Relaxed structures from a DFT study of interstitial H near the interface of monoclinic HfO2(001) on amorphous SiO2

They can include metastable forms and reference structures, such as a clean host or a free molecule. Learned potentials proposed many of the starting structures, and made any amorphous part.

A periodic cell (HHf100O356Si78, charge -1), relaxed in HSE06:
535
Lattice="11.5873 11.5557 0 -11.3424 11.5557 0 0 0 26.6217" pbc="T T T"
O -0.971 1.825 0.117
O 0.519 4.076 0.058
O 2.87 8.639 0.09
O -3.531 8.836 0.101
O 7.937 8.829 0.116
O -8.016 11.322 0.097
O 3.451 11.322 0.086
O -0.845 13.385 0.104
O 0.649 15.637 0.054
O 2.992 20.202 0.094
O 1.166 6.73 0.205
O 1.296 18.292 0.212
O -5.187 15.706 0.306
O 6.281 15.71 0.313
O -1.839 5.296 0.52
O 0.582 9.305 0.507
O -8.57 13.851 0.513
O 2.902 13.853 0.512
O -1.706 16.853 0.526
O 0.705 20.865 0.521
O -3.889 11.816 0.614
O 7.573 11.806 0.643
Hf -5.779 11.408 0.682
Hf 5.679 11.406 0.707
O -6.021 7.026 0.753
O 5.439 7.016 0.786
Hf 3.529 6.782 0.969
Hf -1.471 9.015 0.972
Hf 3.66 18.341 0.952
Hf -1.352 20.576 0.989
Hf 0.779 2.228 1.234
Hf 0.905 13.787 1.224
Hf -3.588 16.043 1.248
Hf -3.71 4.484 1.26
Hf -2.222 12.347 1.406
Hf 9.239 12.345 1.428
Hf -6.617 14.749 1.394
Hf 4.848 14.751 1.4
Hf 0.119 5.582 1.586
Hf -9.066 10.099 1.562
Hf 2.408 10.097 1.552
Hf 0.248 17.143 1.592
Hf -4.652 7.993 1.677
Hf 6.817 7.988 1.693
O 3.608 4.893 1.755
O -10.152 11.87 1.788
O 1.313 11.869 1.77
O -3.033 14.242 1.811
O 8.431 14.239 1.823
O 3.737 16.462 1.758
O -5.616 9.735 1.886
O 5.866 9.733 1.905
O -0.846 7.35 1.997
O -0.718 18.91 2.009
O -1.344 10.69 2.392
O 10.123 10.691 2.406
O -5.878 12.999 2.359
O 5.594 13.005 2.364
O 0.9 3.774 2.547
O -3.73 6.169 2.463
O 1.029 15.331 2.542
O -3.602 17.719 2.461
O -8.187 8.356 2.569
O 3.284 8.36 2.565
O -0.648 1.743 2.748
O -2.855 8.669 2.714
O 8.611 8.67 2.734
O -0.524 13.301 2.734
O 1.678 6.267 2.805
O -7.616 10.96 2.789
O 3.865 10.966 2.764
O -5.046 15.566 2.82
O 6.42 15.574 2.831
O 1.796 17.825 2.824
O -1.15 5.111 3.223
O -7.803 14.406 3.23
O 3.672 14.413 3.228
O -1.017 16.674 3.229
O 1.243 9.738 3.258
O -3.204 12.113 3.277
O 8.273 12.121 3.313
O 1.364 21.293 3.278
O -5.584 7.583 3.487
O 5.903 7.589 3.516
Hf 2.614 4.615 3.697
Hf -1.98 6.968 3.708
Hf -6.633 9.35 3.75
Hf -11.142 11.553 3.667
Hf 0.336 11.558 3.651
Hf -4.201 13.844 3.69
Hf 7.259 13.848 3.707
Hf 2.743 16.171 3.699
Hf -1.851 18.528 3.718
Hf 4.85 9.364 3.767
Hf -7.381 12.607 4.037
Hf 4.096 12.6 4.039
Hf 1.761 7.929 4.121
Hf -2.803 10.302 4.098
Hf 8.634 10.3 4.134
Hf 1.885 19.487 4.139
Hf -0.614 3.352 4.167
Hf -5.152 5.691 4.183
Hf -0.486 14.91 4.158
Hf -5.037 17.236 4.173
O -9.413 12.342 4.416
O 2.051 12.358 4.391
O -2.614 3.043 4.516
O 4.312 5.393 4.462
O -4.815 10.031 4.458
O 6.646 10.061 4.486
O -2.489 14.593 4.502
O 4.441 16.946 4.485
O -0.252 7.545 4.554
O -0.12 19.114 4.572
O -0.927 10.561 5.037
O -5.487 12.87 5.031
O 5.973 12.892 5.036
O 1.304 3.635 5.104
O -3.249 5.938 5.119
O 3.636 8.245 5.147
O 10.533 10.558 5.06
O 1.423 15.203 5.097
O -3.125 17.479 5.11
O -7.825 8.257 5.16
O -0.315 1.466 5.346
O 4.366 10.735 5.331
O -0.197 13.03 5.329
O 2.063 6.075 5.405
O -2.519 8.392 5.365
O -7.089 10.723 5.351
O -4.738 15.322 5.375
O 6.731 15.354 5.387
O 2.188 17.639 5.416
O -2.39 19.934 5.378
O 1.327 8.962 5.881
O -3.188 11.307 5.917
O -7.75 13.596 5.906
O 3.698 13.609 5.894
O 1.483 20.525 5.926
O -0.966 4.387 5.958
O -5.511 6.605 6.048
O 8.274 11.265 5.987
O -0.845 15.938 5.957
O 5.956 6.519 6.052
Hf 1.59 1.739 6.291
Hf -0.621 8.621 6.335
Hf -5.184 10.968 6.295
Hf 1.704 13.296 6.279
Hf -2.863 15.61 6.343
Hf -2.983 4.063 6.355
Hf 3.927 6.368 6.379
Hf 6.273 10.96 6.408
Hf 4.046 17.926 6.38
Hf -0.497 20.181 6.353
Hf 3.079 9.65 6.715
Hf -1.44 11.978 6.711
Hf 10.026 11.97 6.733
Hf -6.028 14.313 6.718
Hf 5.414 14.332 6.702
Hf 0.776 5.07 6.789
Hf -3.764 7.355 6.794
Hf -8.362 9.66 6.75
Hf 0.895 16.625 6.793
Hf -3.652 18.873 6.781
O 6.599 9.015 6.973
O -9.329 11.447 7.046
O 2.049 11.43 6.988
O 4.349 4.528 7.131
O -4.747 9.133 7.104
O -2.376 13.796 7.13
O 9.101 13.793 7.133
O 4.488 16.112 7.148
O -0.153 6.857 7.228
O -0.028 18.417 7.242
O -0.611 10.28 7.638
O 6.327 12.718 7.625
O 1.651 3.355 7.715
O -5.137 12.611 7.656
O 1.77 14.912 7.708
O -0.448 21.833 7.651
O -2.882 5.672 7.769
O -7.461 7.965 7.768
O 3.986 7.956 7.761
O -2.759 17.199 7.766
O -6.679 10.525 7.933
O 4.541 10.544 7.871
O 0.212 12.856 7.949
O 0.109 1.291 7.959
O 2.445 5.915 8.031
O -2.112 8.197 8.032
O -4.327 15.19 7.984
O 7.165 15.213 7.994
O 2.571 17.475 8.042
O -1.993 19.755 8.04
O 1.956 9.285 8.47
H 6.579 10.714 8.467
O -2.526 11.647 8.513
O -7.054 13.997 8.544
O 4.403 13.985 8.534
O 2.141 20.861 8.518
O -0.305 4.712 8.618
O 8.974 11.642 8.557
O -0.182 16.269 8.619
O -4.796 7.044 8.677
O 6.672 7.05 8.652
Hf -5.792 8.814 8.941
Hf 5.755 8.935 8.875
Hf -10.376 11.112 8.882
Hf 1.107 11.116 8.859
Hf -3.432 13.44 8.899
Hf 8.042 13.446 8.903
Hf 3.33 4.219 8.97
Hf 3.463 15.75 8.973
Hf -1.219 6.524 9.066
Hf -1.102 18.071 9.077
Hf 4.915 12.096 9.244
Hf -6.637 12.159 9.286
Hf 0.167 2.902 9.377
Hf -4.352 5.216 9.435
Hf 2.52 7.578 9.426
Hf -2.081 9.844 9.35
Hf 9.376 9.826 9.395
Hf 0.288 14.45 9.37
Hf -4.238 16.795 9.42
Hf 2.621 19.105 9.457
O 2.853 11.807 9.637
O -4.07 9.545 9.729
O -8.634 11.826 9.665
O -1.817 2.457 9.872
O 0.539 7.111 9.913
O 7.487 9.297 9.925
O -1.702 13.995 9.868
O -6.239 16.476 9.851
O 5.229 16.458 9.861
O 0.665 18.657 9.928
O -0.205 10.147 10.191
O -0.083 21.685 10.21
O 2.03 3.193 10.306
O -4.752 12.409 10.251
O 6.772 12.418 10.261
O 2.149 14.741 10.299
O -2.49 5.394 10.403
O -7.03 7.743 10.393
O 4.438 7.787 10.382
O -2.377 16.928 10.381
O -6.322 10.237 10.513
O 5.195 10.267 10.509
O 0.608 12.555 10.537
O -4.005 14.86 10.523
O 7.471 14.869 10.532
O 0.473 0.997 10.559
O 2.843 5.621 10.622
O 2.968 17.155 10.642
O -1.763 7.927 10.726
O -1.608 19.438 10.774
O 4.478 13.162 11.032
O 2.117 8.858 11.079
O -2.487 10.963 11.133
O -7.019 13.182 11.07
O 2.244 20.383 11.116
O 8.985 10.955 11.161
O -0.083 15.434 11.249
O -0.199 3.881 11.257
O -4.739 6.133 11.521
Hf -9.011 12.774 11.529
Hf 2.488 12.762 11.476
O -4.614 17.725 11.519
Hf -2.24 3.637 11.586
Hf 4.722 5.976 11.598
Hf -4.392 10.468 11.599
Hf -2.121 15.194 11.571
Hf 4.846 17.474 11.626
Hf 0.13 8.266 11.689
Hf 7.104 10.411 11.656
Hf 0.255 19.794 11.73
Hf -0.693 11.546 11.82
Hf 10.773 11.533 11.844
Hf 6.269 13.741 11.782
Hf -5.206 13.773 11.786
Hf -7.603 9.464 11.898
Hf 3.866 9.476 11.857
Hf 1.569 4.612 12.019
Hf 1.686 16.14 12.028
O -8.443 11.139 12.335
O 3.034 11.144 12.333
Hf -3.039 7.043 12.377
O -3.929 8.771 12.377
Hf -2.913 18.598 12.429
O -6.321 15.432 12.475
O 5.148 15.41 12.482
O 1.475 6.896 12.561
O 7.631 8.801 12.566
O 1.599 18.414 12.582
O -0.438 9.847 12.697
O -0.293 21.393 12.719
O 2.552 2.909 12.844
O -1.701 13.211 12.791
O 9.773 13.201 12.807
O 2.682 14.44 12.823
O -4.137 12.24 12.875
O 7.337 12.219 12.893
O -7.45 7.706 13.002
O 4.01 7.742 12.99
O -3.718 14.638 13.033
O 7.754 14.623 13.034
O -2.103 4.95 13.089
O -6.006 10.519 13.085
O 5.46 10.494 13.091
O -1.971 16.504 13.076
O -0.97 7.08 13.168
O -10.643 12.205 13.176
O 0.813 12.213 13.151
O -0.838 18.629 13.23
O 3.306 5.417 13.253
O 3.428 16.936 13.276
Si -7.332 14.69 13.53
Si 4.131 14.658 13.527
O 0.493 4.8 13.647
Si 2.728 6.904 13.575
O -6.552 13.179 13.597
O 4.915 13.151 13.581
Si -3.087 13.27 13.635
Si 8.381 13.258 13.645
Si 2.856 18.426 13.593
O 0.61 16.322 13.659
Si -0.864 5.593 13.928
Si -0.74 17.123 13.949
Si -6.305 11.629 14.224
Si 5.158 11.608 14.225
O 1.602 9.829 14.267
O 1.739 21.364 14.28
O -3.38 6.935 14.362
O -3.26 18.41 14.408
Si -10.643 11.259 14.475
Si 0.82 11.285 14.459
O 4.016 15.047 15.047
O -7.429 15.101 15.045
O 2.312 7.413 15.057
O -0.683 11.015 15.057
O 10.782 10.985 15.067
O -7.55 11.101 15.063
O 3.918 11.079 15.071
O 2.445 18.947 15.073
O -3.143 13.245 15.26
O 8.321 13.241 15.27
O -5.204 11.811 15.38
O 6.255 11.808 15.384
O -1.041 5.383 15.531
Si 1.62 8.804 15.53
O -0.928 16.889 15.548
Si 1.767 20.343 15.548
O 8.996 9.044 15.582
O -2.495 9.104 15.58
O -9.852 11.933 15.744
O 1.621 11.961 15.72
Si -3.231 7.655 15.774
Si -3.101 19.165 15.8
O 0.077 8.647 15.962
Si -1.104 9.771 16.013
O 0.23 20.194 16.001
Si -0.974 21.294 16.026
Si -4.447 12.946 16.224
Si 7.011 12.944 16.228
Si -8.56 11.126 16.303
Si 2.893 11.132 16.297
O -4.688 7.849 16.423
O 6.789 7.835 16.448
O -5.338 14.298 16.438
O 6.119 14.296 16.44
Si -6.728 15.145 16.483
Si 4.721 15.131 16.48
O -8.959 9.586 16.676
O 2.464 9.6 16.673
O 4.787 5.16 16.795
O 4.878 16.71 16.764
O -2.433 6.873 16.981
O -2.308 18.388 17.012
Si -1.202 5.837 17.068
Si -1.078 17.351 17.084
O -1.213 10.329 17.51
O 10.227 10.302 17.517
O -7.809 14.523 17.497
O 3.65 14.522 17.513
O 0.156 6.557 17.572
O -7.932 11.878 17.573
O 3.518 11.878 17.572
O 0.285 18.072 17.572
O -6.884 7.7 17.659
O 4.582 7.712 17.666
O -4.129 12.331 17.685
O 7.329 12.336 17.691
Si -5.376 8.311 17.788
Si 6.092 8.314 17.801
Si 4.205 6.154 17.937
O -5.142 9.897 17.878
O 6.333 9.899 17.878
Si 4.326 17.697 17.926
O 2.625 5.997 18.123
O -1.437 4.67 18.213
O -1.308 16.19 18.234
O 2.751 17.546 18.15
Si 3.195 13.248 18.376
Si -8.261 13.253 18.366
O 1.509 1.723 18.698
Si -4.426 11.086 18.706
Si 7.038 11.09 18.712
O 1.623 13.276 18.713
Si 1.205 6.365 18.773
Si 1.324 17.91 18.786
Si -1.393 10.59 19.075
Si 10.065 10.59 19.079
O -4.808 7.691 19.188
O 6.649 7.704 19.21
O 5.115 17.201 19.243
O 4.968 5.673 19.275
O -2.991 10.695 19.368
O 8.471 10.71 19.382
O 10.874 11.935 19.433
O -0.597 11.935 19.46
O 1.332 7.714 19.632
O 1.433 19.272 19.625
Si -0.749 4.377 19.683
O 0.658 5.178 19.723
O -7.36 13.297 19.688
O 4.097 13.285 19.698
Si -0.624 15.923 19.71
O 0.779 16.732 19.748
Si 0.393 1.471 19.846
O -0.71 9.389 19.926
O -5.506 11.402 19.862
O 5.952 11.396 19.865
Si 0.516 13.021 19.869
O -0.597 20.953 19.943
O -0.441 2.833 19.996
Si -5.321 6.426 20.05
O -0.312 14.384 20.041
Si 6.135 6.44 20.072
O -4.083 5.447 20.32
O -3.97 17.01 20.332
Si 0.733 8.916 20.499
O -9.641 10.118 20.455
O 1.829 10.118 20.458
Si 0.848 20.473 20.503
Si 4.947 12.345 20.686
Si -6.519 12.35 20.679
O -1.671 4.861 20.924
O -1.556 16.419 20.938
O 1.32 12.545 21.213
O -10.153 12.551 21.195
O -6.011 6.819 21.471
O 5.46 6.83 21.501
O -7.659 11.546 21.541
O -5.509 13.278 21.515
O 5.961 13.274 21.516
Si -3.137 5.013 21.552
Si -9.262 11.233 21.581
Si 2.21 11.226 21.591
O 3.813 11.539 21.555
Si -3.023 16.572 21.563
O 0.554 8.474 22.05
O -6.124 15.757 21.996
O 5.348 15.752 21.988
O 0.68 20.031 22.055
O -3.601 15.153 22.156
O 7.872 15.152 22.15
Si -5.102 14.561 22.381
Si 6.371 14.559 22.379
Si 5.028 5.703 22.581
Si 5.151 17.256 22.562
O -3.172 6.196 22.68
O -3.056 17.752 22.694
O -9.744 10.605 23.016
O 1.73 10.592 23.024
O 3.536 5.83 23.118
O 3.661 17.38 23.104
Si 0.751 9.325 23.41
Si 0.87 20.889 23.411
O -5.465 5.845 23.843
O -0.684 9.814 23.941
O -5.294 14.028 23.905
O 6.182 14.032 23.906
O -5.343 17.389 23.864
O -0.567 21.373 23.941
Si -4.072 6.614 23.98
Si -3.953 18.165 23.998
O -4.351 8.175 24.243
O 7.104 8.169 24.264
O -1.207 12.251 24.33
O 10.245 12.25 24.343
O -0.229 2.971 24.427
O 1.7 4.672 24.368
O -0.109 14.537 24.419
O 1.827 16.226 24.361
O -3.181 10.407 24.487
O 8.278 10.399 24.501
Si 3.208 5.173 24.572
O 1.331 8.398 24.595
O -7.82 12.983 24.593
O 3.656 12.989 24.59
Si 3.335 16.728 24.561
O 1.452 19.97 24.602
O -0.763 5.486 24.758
Si -1.655 10.761 24.797
Si 9.803 10.757 24.806
O -0.633 17.053 24.762
Si -6.546 13.983 24.904
Si 4.931 13.987 24.907
O -7.211 15.441 24.928
O 4.263 15.446 24.926
Si 0.325 4.347 25.072
Si 0.451 15.909 25.069
Si -0.376 1.6 25.221
Si -0.247 13.163 25.209
O -3.321 6.031 25.291
Si -4.191 9.416 25.291
Si 7.27 9.411 25.31
O -3.193 17.585 25.307
O 3.44 6.212 25.724
O -5.519 10.203 25.709
O 5.945 10.199 25.733
O -10.218 12.616 25.678
O 1.255 12.63 25.668
O 3.561 17.772 25.71
Si -1.785 6.208 25.773
Si -1.655 17.77 25.782
O -1.328 7.714 26.003
Si -8.583 12.645 25.987
Si 2.889 12.65 25.981
O -1.198 19.275 26.014
Si 1.373 8.21 26.194
Si 1.493 19.774 26.201
O -1.494 10.756 26.412
O 9.97 10.751 26.42
O -6.14 13.384 26.371
O 5.331 13.387 26.376
